Relaxed structures: Pnma Ca2Ge(001) on P42/nmc HfO2(001)

2 cells of Ca2Ge(001) on 6 of HfO2(001), with [010] along [110]; the film is strained by +4.5% and −0.7% in the plane and −1.3% along its normal. The learned potential PET-MAD placed the film on the substrate, for up to three pairs of terminations. DFT then relaxed up to 6 Å on each side of the interface, with the rest of the substrate held and the rest of the film rigid, and the same atoms of each slab alone.

The interface (40 Ca, 20 Ge, 42 Hf and 84 O atoms), relaxed in r2SCAN+rVV10:
186
Lattice="3.5642 3.5642 0 -10.6927 10.6927 0 0 0 53.76" pbc="T T F"
O -1.809 3.572 6.915
O 1.755 3.572 6.915
O -5.373 7.136 6.915
O -1.809 7.136 6.915
O -8.937 10.7 6.915
O -5.373 10.7 6.915
Hf 1.76 1.789 7.859
Hf -1.805 5.354 7.859
Hf 1.76 5.354 7.859
Hf -5.369 8.918 7.859
Hf -1.805 8.918 7.859
Hf -5.369 12.482 7.859
O -0.021 1.791 8.793
O -3.586 5.355 8.793
O -0.021 5.355 8.793
O -7.15 8.92 8.793
O -3.586 8.92 8.793
O -7.15 12.484 8.793
O -1.803 3.571 9.524
O 1.761 3.571 9.524
O -5.367 7.135 9.524
O -1.803 7.135 9.524
O -8.932 10.699 9.524
O -5.367 10.699 9.524
Hf -0.024 3.565 10.498
Hf 3.54 3.565 10.498
Hf -3.588 7.129 10.498
Hf -0.024 7.129 10.498
Hf -7.152 10.693 10.498
Hf -3.588 10.693 10.498
O -0.004 1.783 11.496
O -3.569 5.347 11.496
O -0.004 5.347 11.496
O -7.133 8.911 11.496
O -3.569 8.911 11.496
O -7.133 12.476 11.496
O -1.78 3.564 12.094
O 1.784 3.564 12.094
O -5.345 7.129 12.094
O -1.78 7.129 12.094
O -8.909 10.693 12.094
O -5.345 10.693 12.094
Hf -1.782 1.782 13.107
Hf 1.782 1.782 13.107
Hf -5.346 5.346 13.107
Hf -1.782 5.346 13.107
Hf -8.911 8.911 13.107
Hf -5.346 8.911 13.107
O 0 1.782 14.146
O -3.564 5.346 14.146
O 0 5.346 14.146
O -7.128 8.911 14.146
O -3.564 8.911 14.146
O -7.128 12.475 14.146
O -1.782 3.564 14.645
O 1.782 3.564 14.645
O -5.346 7.128 14.645
O -1.782 7.128 14.645
O -8.911 10.693 14.645
O -5.346 10.693 14.645
Hf 0 0 15.684
Hf -3.564 3.564 15.684
Hf 0 3.564 15.684
Hf -7.128 7.128 15.684
Hf -3.564 7.128 15.684
Hf -7.128 10.693 15.684
O 0 1.782 16.722
O -3.564 5.346 16.722
O 0 5.346 16.722
O -7.128 8.911 16.722
O -3.564 8.911 16.722
O -7.128 12.475 16.722
O -1.782 3.564 17.221
O 1.782 3.564 17.221
O -5.346 7.128 17.221
O -1.782 7.128 17.221
O -8.911 10.693 17.221
O -5.346 10.693 17.221
Hf -1.782 1.782 18.26
Hf 1.782 1.782 18.26
Hf -5.346 5.346 18.26
Hf -1.782 5.346 18.26
Hf -8.911 8.911 18.26
Hf -5.346 8.911 18.26
O 0.025 1.998 19.21
O -3.548 5.605 19.208
O -0.015 5.242 19.283
O -3.588 8.796 19.251
O -7.112 9.153 19.255
O -7.148 12.433 19.277
O -1.702 7.205 19.803
O -1.9 3.48 19.904
O -5.447 7.178 19.872
O -9.025 10.703 19.919
O -5.231 10.921 19.923
O 1.894 3.683 19.977
Hf -7.132 10.801 20.727
Hf 0.023 3.474 20.755
Hf -3.556 7.195 20.759
Hf -0.079 6.881 20.956
Hf -7.072 7.387 21.043
Hf -7.095 14.195 21.121
O -0.599 5.094 21.738
O -3.749 5.275 21.712
O 0.121 1.807 21.847
O -3.567 9.049 21.825
O -6.611 9.209 21.781
O -7.526 12.384 21.911
O -2.001 7.092 22.4
O -5.322 7.257 22.634
O -2.363 3.22 22.784
O -9.212 10.506 22.788
O -4.925 11.042 22.765
O 1.556 3.729 22.939
Hf -2.121 5.201 23.196
Hf -1.818 8.921 23.27
Hf 1.57 1.781 23.506
Hf -5.209 9.149 23.486
Hf -8.915 8.92 24.049
Hf 1.411 5.331 24.189
O -6.986 9.566 24.303
O -0.667 5.169 24.474
O -3.745 5.345 24.465
O -3.376 8.829 24.496
O -0.096 1.54 24.598
O -7.41 12.556 24.668
Ca -7.309 10.825 26.233
Ca -2.076 5.269 26.367
Ca 3.293 3.714 26.569
Ca -2.546 9.191 26.643
Ge -4.585 11.439 26.655
Ge 1.079 5.797 26.952
Ca -0.064 3.421 28.328
Ca -5.724 8.939 28.347
Ge -3.605 6.843 28.445
Ge -8.739 12.034 28.498
Ca -0.307 7.114 29.194
Ca -5.699 12.539 29.245
Ca 2.462 4.433 30.417
Ca -2.909 9.727 30.467
Ge -0.779 4.05 31.204
Ge -6.125 9.396 31.204
Ca -2.926 6.206 31.34
Ca -8.272 11.552 31.34
Ca 0.523 6.31 32.755
Ca -4.823 11.657 32.755
Ge -1.623 8.466 32.893
Ge -6.969 13.812 32.893
Ca 0.498 2.766 33.646
Ca -4.848 8.112 33.646
Ca -2.172 5.439 34.888
Ca -7.518 10.786 34.888
Ge 1.054 5.791 35.641
Ge -4.293 11.138 35.641
Ca 3.198 3.638 35.779
Ca -2.148 8.984 35.779
Ca -0.252 3.534 37.195
Ca -5.599 8.881 37.195
Ge -3.451 6.725 37.33
Ge -8.797 12.072 37.33
Ca -0.229 7.076 38.086
Ca -5.576 12.423 38.086
Ca 2.444 4.404 39.327
Ca -2.903 9.75 39.327
Ge -0.779 4.05 40.082
Ge -6.125 9.396 40.082
Ca -2.926 6.206 40.219
Ca -8.272 11.552 40.219
Ca 0.523 6.31 41.633
Ca -4.823 11.657 41.633
Ge -1.623 8.466 41.771
Ge -6.969 13.812 41.771
Ca 0.535 2.735 42.508
Ca -4.811 8.082 42.508
Ca -2.137 5.405 43.763
Ca -7.483 10.751 43.763
Ca 3.128 3.703 44.626
Ge 1.004 5.826 44.596
Ca -2.218 9.05 44.626
Ge -4.342 11.173 44.596
Ca -0.12 3.379 46.144
Ge -3.384 6.649 46.106
Ca -5.466 8.726 46.144
Ge -8.73 11.995 46.106
Ca -0.509 7.339 46.776
Ca -5.856 12.685 46.776

The strained slab of Pnma Ca2Ge(001) alone (40 Ca and 20 Ge atoms), relaxed in r2SCAN+rVV10:
60
Lattice="3.5642 3.5642 0 -10.6927 10.6927 0 0 0 33.6" pbc="T T F"
Ca -1.85 5.2 6.536
Ca -7.197 10.549 6.514
Ca 3.118 3.796 7.136
Ca -2.244 9.157 7.132
Ge 1.023 5.89 7.207
Ge -4.335 11.251 7.19
Ca -0.139 3.488 8.669
Ge -3.38 6.729 8.693
Ca -5.503 8.854 8.668
Ge -8.71 12.062 8.693
Ca -0.235 7.15 9.525
Ca -5.581 12.498 9.526
Ca 2.442 4.468 10.793
Ca -2.899 9.814 10.79
Ge -0.747 4.09 11.523
Ge -6.093 9.436 11.523
Ca -2.894 6.245 11.66
Ca -8.241 11.592 11.66
Ca 0.555 6.35 13.074
Ca -4.791 11.697 13.074
Ge -1.591 8.506 13.212
Ge -6.937 13.852 13.212
Ca 0.53 2.805 13.966
Ca -4.816 8.152 13.966
Ca -2.14 5.479 15.208
Ca -7.486 10.825 15.208
Ge 1.086 5.831 15.961
Ge -4.261 11.177 15.961
Ca 3.23 3.678 16.098
Ca -2.116 9.024 16.098
Ca -0.221 3.574 17.515
Ca -5.567 8.92 17.515
Ge -3.419 6.765 17.649
Ge -8.765 12.111 17.649
Ca -0.198 7.116 18.405
Ca -5.544 12.462 18.405
Ca 2.476 4.444 19.647
Ca -2.871 9.79 19.647
Ge -0.747 4.09 20.402
Ge -6.093 9.436 20.402
Ca -2.894 6.245 20.538
Ca -8.241 11.592 20.538
Ca 0.555 6.35 21.953
Ca -4.791 11.697 21.953
Ge -1.591 8.506 22.091
Ge -6.937 13.852 22.091
Ca 0.567 2.775 22.827
Ca -4.779 8.121 22.827
Ca -2.105 5.444 24.082
Ca -7.451 10.791 24.082
Ca 3.16 3.743 24.946
Ge 1.036 5.866 24.915
Ca -2.186 9.09 24.946
Ge -4.31 11.213 24.915
Ge -3.352 6.689 26.425
Ge -8.698 12.035 26.425
Ca -0.088 3.419 26.464
Ca -5.434 8.765 26.464
Ca -0.477 7.379 27.096
Ca -5.824 12.725 27.096
